Relaxed surfaces of BaBi3Fe3TiO12 (R3)

Miller indices refer to the conventional cell with roughly a = 5.7 Å, c = 28.3 Å. A slab's termination, or an adsorbate's site, needn't be the most stable one. Unless it was free, the lattice is the bulk crystal's, which may come from another functional.

A (10-14) slab (6 Ba, 18 Bi, 18 Fe, 72 O and 6 Ti atoms), relaxed in r2SCAN+U with the first 40 atoms held:
120
Lattice="5.6233 0 0 0 22.6849 0 0 0 26.0342" pbc="T T F"
O 4.071 3.941 11.893
O 4.071 15.283 11.893
Ti 0 2.936 11.957
O 4.469 6.704 11.98
O 4.017 9.59 12.006
Fe 2.812 11.326 12.039
Ti 0 14.279 11.957
O 4.469 18.046 11.98
O 4.017 20.932 12.006
Fe 2.812 22.668 12.039
O 4.372 1.16 12.134
Fe 2.812 5.606 12.073
Fe 0 8.453 12.065
O 4.372 12.502 12.134
Fe 2.812 16.948 12.073
Fe 0 19.796 12.065
O 1.381 1.288 12.318
O 1.381 12.631 12.318
O 1.229 4.261 12.352
O 1.325 9.868 12.405
O 1.229 15.604 12.352
O 1.325 21.211 12.405
O 1.505 7.051 12.477
O 1.505 18.393 12.477
Bi 0 0.328 13.778
Bi 0 5.99 13.784
Bi 2.812 8.815 13.792
Bi 0 11.67 13.778
Bi 0 17.333 13.784
Bi 2.812 20.158 13.792
Ba 2.812 2.782 14.044
Ba 2.812 14.125 14.044
O 5.494 2.529 14.095
O 3.135 5.511 14.141
O 5.273 8.196 14.117
O 3.093 11.064 14.117
O 5.494 13.872 14.095
O 3.135 16.853 14.141
O 5.273 19.538 14.117
O 3.093 22.406 14.117
O 1.409 1.226 8.003
O 1.408 12.568 8.003
O 1.601 3.999 8.054
O 1.18 6.881 8.08
O 1.659 9.728 8.092
O 1.601 15.341 8.054
O 1.18 18.224 8.08
O 1.659 21.07 8.092
Ti 2.829 0.173 8.221
O 4.19 1.431 8.164
Fe 0.087 2.775 8.237
Fe 2.634 5.655 8.195
Fe 0.166 8.55 8.159
O 4.299 9.809 8.234
Ti 2.829 11.516 8.221
O 4.189 12.773 8.164
Fe 0.087 14.117 8.237
Fe 2.634 16.998 8.195
Fe 0.166 19.892 8.16
O 4.299 21.151 8.234
O 4.325 4.244 8.448
O 4.052 7.028 8.408
O 4.325 15.586 8.448
O 4.053 18.37 8.408
Bi 2.996 8.709 9.57
Bi 2.996 20.051 9.57
Bi 2.879 3.189 9.745
Bi 2.879 14.531 9.745
Bi 5.482 5.983 9.803
Bi 5.482 17.326 9.803
O 2.778 11.226 10.031
O 2.778 22.569 10.031
O 0.298 2.679 10.131
O 2.517 5.398 10.124
O 0.138 8.3 10.09
Ba 0.037 11.291 10.115
O 0.298 14.021 10.131
O 2.517 16.741 10.124
O 0.138 19.642 10.09
Ba 0.037 22.634 10.115
O 1.151 6.613 15.822
O 1.151 17.955 15.822
O 1.083 0.907 15.922
O 1.79 9.374 15.888
O 1.083 12.249 15.922
O 1.79 20.717 15.888
Ti 2.781 5.75 16.001
Ti 2.781 17.092 16.001
Fe 5.555 2.828 16.07
O 1.623 3.876 16.054
Fe 5.561 8.457 16.097
Fe 2.882 11.25 16.081
Fe 5.555 14.171 16.07
O 1.623 15.219 16.054
Fe 5.561 19.799 16.097
Fe 2.882 22.593 16.081
O 4.267 4.228 16.326
O 4.267 15.571 16.326
O 3.989 1.485 16.387
O 3.931 7.173 16.378
O 4.49 10.056 16.412
O 3.989 12.827 16.388
O 3.931 18.515 16.378
O 4.49 21.398 16.412
Bi 0.112 0.302 17.746
Bi 0.112 11.644 17.746
Bi 2.689 3.191 17.764
Bi 2.551 8.785 17.819
Bi 2.689 14.533 17.764
Bi 2.551 20.128 17.819
O 0.475 2.534 18.018
O 2.562 5.359 18.025
O 0.504 8.274 17.992
O 2.235 10.949 17.995
O 0.475 13.876 18.018
O 2.562 16.701 18.025
O 0.504 19.616 17.992
O 2.235 22.291 17.995
Ba 5.549 5.729 18.091
Ba 5.549 17.072 18.091

A (10-11) slab (6 Ba, 18 Bi, 18 Fe, 72 O and 6 Ti atoms), relaxed in r2SCAN+U with the first 48 atoms held:
120
Lattice="5.6233 0 0 0 18.8811 0 0 0 30.042" pbc="T T F"
Fe 2.812 4.223 12.167
Fe 0 13.663 12.167
O 4.469 5.257 12.547
O 1.657 14.698 12.547
O 5.494 0.58 12.697
O 2.682 10.02 12.697
Ba 2.812 0.831 12.759
Ba 0 10.271 12.759
O 1.505 5.361 13.144
O 4.316 14.802 13.144
Fe 0 6.807 13.364
Fe 2.812 16.247 13.364
O 4.017 7.861 13.792
O 1.205 17.302 13.792
Bi 0 3.848 13.88
Bi 2.812 13.288 13.88
O 3.135 3.262 14.001
O 0.323 12.702 14.001
O 1.325 7.945 14.271
O 4.137 17.385 14.271
Fe 2.812 9.42 14.555
Fe 0 18.861 14.555
O 1.56 1.006 15.139
O 5.273 5.705 15.114
Bi 2.812 6.404 15.082
O 4.372 10.447 15.139
O 2.462 15.146 15.114
Bi 0 15.845 15.082
O 4.192 1.045 15.36
O 1.381 10.485 15.36
Ti 2.812 2.69 15.73
Ti 0 12.131 15.73
O 1.26 3.628 16.097
O 4.071 13.068 16.097
O 3.093 8.304 16.328
Bi 0 8.997 16.277
O 0.281 17.744 16.328
Bi 2.812 18.438 16.277
O 4.04 3.724 16.649
O 1.229 13.165 16.649
Fe 0 5.06 16.964
Fe 2.812 14.501 16.964
O 1.657 6.095 17.345
O 4.469 15.535 17.345
O 2.682 1.417 17.495
O 5.494 10.858 17.495
Ba 0 1.668 17.556
Ba 2.812 11.109 17.556
O 2.696 4.337 7.831
O 5.507 13.778 7.831
Ba 2.821 9.433 7.982
Ba 0.009 18.875 7.982
O 2.713 0.475 8.094
O 5.525 9.915 8.094
Fe 2.701 5.913 8.806
Fe 5.513 15.354 8.806
O 1.2 7.087 8.887
O 4.011 16.528 8.887
Bi 2.553 2.609 9.083
Bi 5.365 12.05 9.083
O 0.384 2.304 9.155
O 4.112 7.14 9.205
O 3.197 11.744 9.155
O 1.3 16.58 9.205
Fe 0.02 8.642 9.541
Fe 2.831 18.083 9.541
O 4.422 0.132 10.307
Bi 0.029 5.659 10.343
O 1.611 9.572 10.306
Bi 2.841 15.099 10.343
O 2.316 5.086 10.48
O 5.128 14.528 10.48
O 1.408 0.133 10.558
O 4.22 9.573 10.558
Ti 5.595 1.826 10.958
Ti 2.784 11.266 10.958
O 4.1 2.796 11.298
O 1.289 12.237 11.298
O 0.226 7.427 11.472
Bi 2.865 8.155 11.519
O 3.037 16.868 11.472
Bi 0.053 17.596 11.519
O 1.278 2.852 11.747
O 4.09 12.293 11.747
O 4.305 6.248 17.949
O 1.493 15.689 17.949
Fe 2.663 7.599 18.16
Fe 5.475 17.039 18.16
O 0.94 8.568 18.403
O 3.752 18.009 18.403
O 0.352 4.165 18.723
Bi 2.872 4.593 18.692
O 3.163 13.606 18.723
Bi 0.06 14.034 18.692
O 3.72 8.775 19.401
O 0.908 18.216 19.401
Fe 2.874 1.12 19.58
Fe 0.063 10.56 19.58
O 2.157 6.455 19.762
O 4.969 15.895 19.762
O 4.422 2.103 19.943
Bi 5.547 7.273 19.853
O 1.611 11.542 19.943
Bi 2.735 16.714 19.853
O 1.426 2.133 20.165
O 4.238 11.574 20.165
Ti 0.09 3.542 20.409
Ti 2.901 12.983 20.409
O 4.081 4.731 20.707
O 1.269 14.171 20.707
O 0.618 9.124 20.918
O 3.43 18.565 20.918
Bi 2.736 9.305 21.321
Bi 5.548 18.745 21.321
O 1.144 4.582 21.511
Fe 2.646 5.715 21.497
O 3.956 14.023 21.511
Fe 5.458 15.155 21.497
O 3.005 7.402 22.158
O 0.192 16.843 22.158

A (10-17) slab (8 Ba, 24 Bi, 24 Fe, 96 O and 8 Ti atoms), relaxed in r2SCAN+U with the first 58 atoms held:
160
Lattice="5.6233 0 0 0 29.3674 0 0 0 28.1375" pbc="T T F"
O 5.494 3.534 11.829
O 2.682 18.218 11.829
Bi 0 1.33 12.123
Fe 0 9.714 12.132
O 4.316 11.215 12.128
Bi 2.812 16.014 12.123
Fe 2.812 24.398 12.132
O 1.505 25.898 12.128
O 1.26 8.063 12.411
O 4.071 22.747 12.411
O 3.093 0.838 12.615
O 0.281 15.522 12.615
Ti 2.812 7.114 12.746
Ti 0 21.797 12.746
O 4.04 8.496 12.766
O 1.229 23.18 12.766
Bi 0 13.27 12.913
Bi 2.812 27.953 12.913
O 1.56 5.452 13.399
O 2.462 12.762 13.394
O 4.372 20.136 13.399
O 5.273 27.446 13.394
O 4.192 5.626 13.541
O 1.381 20.309 13.541
Fe 0 4.294 13.628
Fe 2.812 18.978 13.628
Bi 2.812 10.549 13.674
Bi 0 25.233 13.674
O 1.205 2.615 14.069
O 0.323 10.185 14.148
O 4.017 17.298 14.069
O 3.135 24.868 14.148
Fe 2.812 1.537 14.434
O 4.137 2.991 14.377
Fe 0 16.221 14.434
O 1.325 17.675 14.377
Ba 0 7.533 14.796
O 4.469 14.514 14.828
Ba 2.812 22.217 14.796
O 1.657 29.198 14.828
O 2.682 7.303 14.914
O 5.494 21.987 14.914
O 4.316 0.3 15.212
Bi 2.812 5.099 15.208
Fe 2.812 13.483 15.216
O 1.505 14.983 15.212
Bi 0 19.782 15.208
Fe 0 28.166 15.216
O 4.071 11.832 15.496
O 1.26 26.515 15.496
O 0.281 4.607 15.699
O 3.093 19.291 15.699
Ti 0 10.882 15.83
Ti 2.812 25.566 15.83
O 1.229 12.265 15.85
O 4.04 26.949 15.85
Bi 0 2.355 15.997
Bi 2.812 17.038 15.997
O 0.08 2.332 7.893
O 2.941 17.316 7.998
O 1.466 24.867 8.035
O 4.057 24.916 8.128
O 1.282 9.953 8.281
Ba 2.804 14.97 8.365
Fe 2.767 23.491 8.36
Ba 5.494 29.174 8.445
Fe 0.125 8.522 8.701
O 5.399 14.17 8.742
O 1.581 21.935 8.678
O 2.555 28.688 8.706
O 4.361 7.212 8.76
O 4.326 22.17 8.895
O 1.466 7.284 9.148
Fe 2.892 5.969 9.225
Fe 0.105 20.758 9.171
Bi 2.523 26.503 9.28
Ti 0.034 3.039 9.409
O 4.316 4.544 9.439
Bi 5.544 12.145 9.384
O 1.353 19.249 9.415
O 1.395 4.601 9.514
O 3.337 11.775 9.543
Ti 2.831 18.17 9.494
Bi 5.539 24.372 9.494
O 4.145 19.514 9.556
O 0.327 26.676 9.565
Bi 2.726 9.601 9.894
O 4.362 1.584 10.226
O 1.35 1.766 10.346
O 5.208 9.435 10.275
O 1.552 16.211 10.299
O 2.636 23.792 10.309
Fe 2.755 0.342 10.382
Bi 5.622 6.021 10.45
O 4.166 16.475 10.411
Bi 2.913 21.449 10.428
Fe 5.573 15.201 10.459
O 1.113 13.308 10.943
O 3.977 28.225 11.022
O 3.102 6.315 11.11
O 0.256 21.114 11.068
O 4.152 13.873 11.31
Fe 2.859 12.465 11.363
Fe 5.574 27.16 11.404
O 1.294 28.634 11.372
Ba 2.82 3.625 11.647
Ba 0.007 18.471 11.612
O 1.726 10.705 11.66
O 4.445 25.503 11.778
O 2.37 1.822 16.548
O 4.463 9.252 16.511
O 5.206 16.472 16.456
O 1.596 23.978 16.477
O 1.431 9.535 16.634
O 4.251 24.193 16.604
Fe 2.75 8.095 16.729
Bi 0.032 14.257 16.712
Fe 0.004 22.89 16.651
Bi 2.815 28.826 16.664
O 3.881 6.224 17.134
O 1.322 21.03 17.112
O 3.117 13.966 17.209
O 0.351 28.735 17.218
O 1.16 6.95 17.32
O 4.342 21.428 17.394
Fe 3.003 20.124 17.518
Fe 0.056 5.42 17.563
O 2.61 25.936 17.889
Ba 2.806 11.27 17.998
Ba 5.571 25.966 17.965
O 1.499 18.142 18.093
O 0.721 3.677 18.174
Bi 5.548 8.731 18.315
O 5.48 11.142 18.311
Fe 5.521 17.016 18.25
Fe 2.48 2.297 18.394
O 4.346 18.665 18.417
O 1.123 15.519 18.573
Bi 2.717 23.786 18.56
O 3.33 8.38 18.67
O 4.223 1.363 18.843
O 0.52 23.121 18.761
O 3.437 3.869 18.916
Ti 2.782 14.589 18.881
O 3.834 16.174 19.047
Bi 0.304 20.997 18.997
Ti 0.046 29.088 18.98
Bi 3.163 6.122 19.192
O 4.214 27.982 19.277
O 1.166 1.333 19.392
O 5.222 6.015 19.41
O 2.473 20.306 19.432
Fe 0 12.568 19.516
O 1.696 13.108 19.587
Fe 2.766 26.836 19.641
O 4.166 13.533 19.733
Bi 2.79 18.144 19.742
O 1.227 27.896 19.683
Bi 5.244 2.953 19.819
O 2.878 25.131 20.292

A (0001) slab (2 Ba, 6 Bi, 6 Fe, 24 O and 2 Ti atoms), relaxed in r2SCAN+U with the first 20 atoms held:
40
Lattice="5.6233 0 0 -2.8117 4.8699 0 0 0 33.7355" pbc="T T F"
Fe 2.812 1.623 12.609
O 1.381 0.648 13.52
O 4.372 0.872 13.52
O 2.682 3.35 13.52
Ba 0 3.247 13.757
Ti 0 0 15.078
O 0.323 1.605 15.938
O -1.583 3.787 15.938
O 1.26 4.347 15.938
Bi 2.812 1.623 16.536
Fe 0 3.247 17.2
O 2.462 0.088 18.154
O 4.316 2.088 18.154
O 1.657 2.694 18.154
Bi 0 0 18.847
Fe 2.812 1.623 19.54
O 4.137 0.534 20.505
O 1.205 1.02 20.505
O 3.093 3.316 20.505
Bi 0 3.247 21.196
Fe 0 0 8.504
O -0.465 1.673 8.94
O 1.595 3.63 8.94
O -1.13 4.436 8.94
Bi 2.812 1.623 9.606
Fe 0 3.247 10.073
O 3.145 0.055 11.221
O 1.287 2.119 11.221
O 4.003 2.696 11.221
Bi 0 0 11.87
Fe 0 0 21.866
O -0.204 1.75 22.825
O 1.398 3.818 22.825
O -1.194 4.172 22.825
Ba 2.812 1.623 23.197
Ti 0 3.247 24.312
O 0.746 1.766 25.226
O -1.655 3.341 25.226
O 0.909 4.632 25.226
Bi 0 0 26.08
